Relaxed point defects in Sc2ZrN (Immm)

Each is one defect in a periodic cell, named by the atoms that it adds and removes. Nearby atoms may have rearranged, and its site needn't be the most stable one. Unless it was free, the lattice is the bulk crystal's, which may come from another functional.

O in place of one N atom (N14OSc30Zr15), relaxed in r2SCAN:
60
Lattice="0 0 -9.9989 -8.2054 -6.7118 4.9995 -8.2054 6.7118 -4.9995" pbc="T T T"
Sc -11.489 2.235 -11.519
Sc -8.205 2.232 -11.52
Sc -4.923 2.232 -11.52
N -13.129 2.24 -9.999
N -9.848 2.235 -9.999
N -6.564 2.237 -9.999
N -3.281 2.235 -9.999
Zr -6.564 4.44 -9.999
Zr -9.837 4.474 -9.999
Sc -11.489 2.235 -8.479
Sc -8.205 2.232 -8.478
Sc -4.923 2.232 -8.478
Sc -9.846 -4.477 -6.519
Sc -6.564 -4.479 -6.525
Sc -13.118 0 -6.525
Sc -9.85 0 -6.516
Sc -6.564 0 -6.518
Sc -3.278 0 -6.516
Sc -0.01 0 -6.525
Sc -9.846 4.477 -6.519
Sc -6.564 4.479 -6.525
N -8.205 -4.472 -4.999
Zr -11.497 -2.238 -4.999
Zr -8.205 -2.238 -4.999
Zr -4.924 -2.238 -4.999
O -14.77 0 -4.999
N -11.494 0 -4.999
N -8.207 0 -4.999
N -4.922 0 -4.999
N -1.635 0 -4.999
Zr -11.497 2.238 -4.999
Zr -8.205 2.238 -4.999
Zr -4.924 2.238 -4.999
N -8.205 4.472 -4.999
Sc -9.846 -4.477 -3.48
Sc -6.564 -4.479 -3.474
Sc -13.118 0 -3.474
Sc -9.85 0 -3.483
Sc -6.564 0 -3.481
Sc -3.278 0 -3.483
Sc -0.01 0 -3.474
Sc -9.846 4.477 -3.48
Sc -6.564 4.479 -3.474
Sc -11.489 -2.235 -1.52
Sc -8.205 -2.232 -1.521
Sc -4.923 -2.232 -1.521
Zr -9.837 -4.474 0
Zr -6.564 -4.44 0
N -13.129 -2.24 0
N -9.848 -2.235 0
N -6.564 -2.237 0
N -3.281 -2.235 0
Zr -13.129 0 0
Zr -9.85 0 0
Zr -6.564 0 0
Zr -3.279 0 0
Zr 0.001 0 0
Sc -11.489 -2.235 1.52
Sc -8.205 -2.232 1.521
Sc -4.923 -2.232 1.521

One Sc vacancy (N15Sc29Zr15), relaxed in r2SCAN:
59
Lattice="0 0 -9.9989 -8.2054 -6.7118 4.9995 -8.2054 6.7118 -4.9995" pbc="T T T"
Sc -8.205 2.228 -11.521
Sc -11.466 2.268 -11.517
Sc -4.944 2.268 -11.517
Zr -9.845 0 -9.988
Zr -6.566 0 -9.988
N -13.124 2.233 -9.996
N -3.287 2.233 -9.996
N -9.838 2.251 -10.002
N -6.573 2.251 -10.002
Zr -9.828 4.508 -10.04
Zr -6.583 4.508 -10.04
Sc -11.474 2.262 -8.487
Sc -8.205 2.288 -8.494
Sc -4.937 2.262 -8.487
Sc -9.846 -4.479 -6.519
Sc -6.565 -4.479 -6.519
Sc -13.122 0 -6.502
Sc -9.85 0 -6.532
Sc -6.561 0 -6.532
Sc -3.289 0 -6.502
Sc -9.846 4.479 -6.519
Sc -6.565 4.479 -6.519
N -8.205 -4.49 -4.979
Zr -11.488 -2.242 -5.006
Zr -8.205 -2.246 -4.991
Zr -4.923 -2.242 -5.006
N -11.483 0 -5.014
N -8.205 0 -5.02
N -4.928 0 -5.014
Zr -11.488 2.242 -5.006
Zr -8.205 2.246 -4.991
Zr -4.923 2.242 -5.006
N -8.205 4.49 -4.979
N -14.672 0 -4.843
N -1.738 0 -4.843
Sc -9.864 -4.503 -3.486
Sc -6.546 -4.503 -3.486
Sc -9.839 0 -3.489
Sc -6.572 0 -3.489
Sc 0 0 -3.546
Sc -9.864 4.503 -3.486
Sc -6.546 4.503 -3.486
Sc -13.055 0 -3.436
Sc -3.356 0 -3.436
Sc -11.466 -2.268 -1.518
Sc -4.944 -2.268 -1.518
Sc -8.205 -2.228 -1.522
Zr 0 0 -0.082
Zr -9.828 -4.508 -0.041
Zr -6.583 -4.508 -0.041
N -9.838 -2.251 -0.003
N -6.573 -2.251 -0.003
N -13.124 -2.233 0.003
N -3.287 -2.233 0.003
Zr -13.112 0 0
Zr -3.299 0 0
Sc -11.474 -2.262 1.512
Sc -8.205 -2.288 1.505
Sc -4.937 -2.262 1.512

One N vacancy (N14Sc30Zr15), relaxed in r2SCAN:
59
Lattice="0 0 -9.9989 -8.2054 -6.7118 4.9995 -8.2054 6.7118 -4.9995" pbc="T T T"
Sc -11.49 2.238 -11.517
Sc -8.204 2.229 -11.519
Sc -4.925 2.229 -11.519
N -13.129 2.247 -9.999
N -9.851 2.227 -9.999
N -6.564 2.208 -9.999
N -3.278 2.227 -9.999
Zr -6.564 4.417 -9.999
Zr -9.806 4.481 -9.999
Sc -11.49 2.238 -8.481
Sc -8.204 2.229 -8.479
Sc -4.925 2.229 -8.479
Sc -9.844 -4.474 -6.517
Sc -6.564 -4.494 -6.536
Sc -13.078 0 -6.549
Sc -9.849 0 -6.514
Sc -6.564 0 -6.516
Sc -3.28 0 -6.514
Sc -0.051 0 -6.549
Sc -9.844 4.474 -6.517
Sc -6.564 4.494 -6.536
N -8.205 -4.465 -4.999
Zr -11.528 -2.231 -4.999
Zr -8.201 -2.237 -4.999
Zr -4.927 -2.237 -4.999
N -11.473 0 -4.999
N -8.21 0 -4.999
N -4.919 0 -4.999
N -1.655 0 -4.999
Zr -11.528 2.231 -4.999
Zr -8.201 2.237 -4.999
Zr -4.927 2.237 -4.999
N -8.205 4.465 -4.999
Sc -9.844 -4.474 -3.482
Sc -6.564 -4.494 -3.463
Sc -13.078 0 -3.45
Sc -9.849 0 -3.485
Sc -6.564 0 -3.483
Sc -3.28 0 -3.485
Sc -0.051 0 -3.45
Sc -9.844 4.474 -3.482
Sc -6.564 4.494 -3.463
Sc -11.49 -2.238 -1.518
Sc -8.204 -2.229 -1.52
Sc -4.925 -2.229 -1.52
Zr -9.806 -4.481 0
Zr -6.564 -4.417 0
N -13.129 -2.247 0
N -9.851 -2.227 0
N -6.564 -2.208 0
N -3.278 -2.227 0
Zr -16.405 0 0
Zr -13.134 0 0
Zr -9.86 0 0
Zr -6.564 0 0
Zr -3.269 0 0
Sc -11.49 -2.238 1.518
Sc -8.204 -2.229 1.52
Sc -4.925 -2.229 1.52
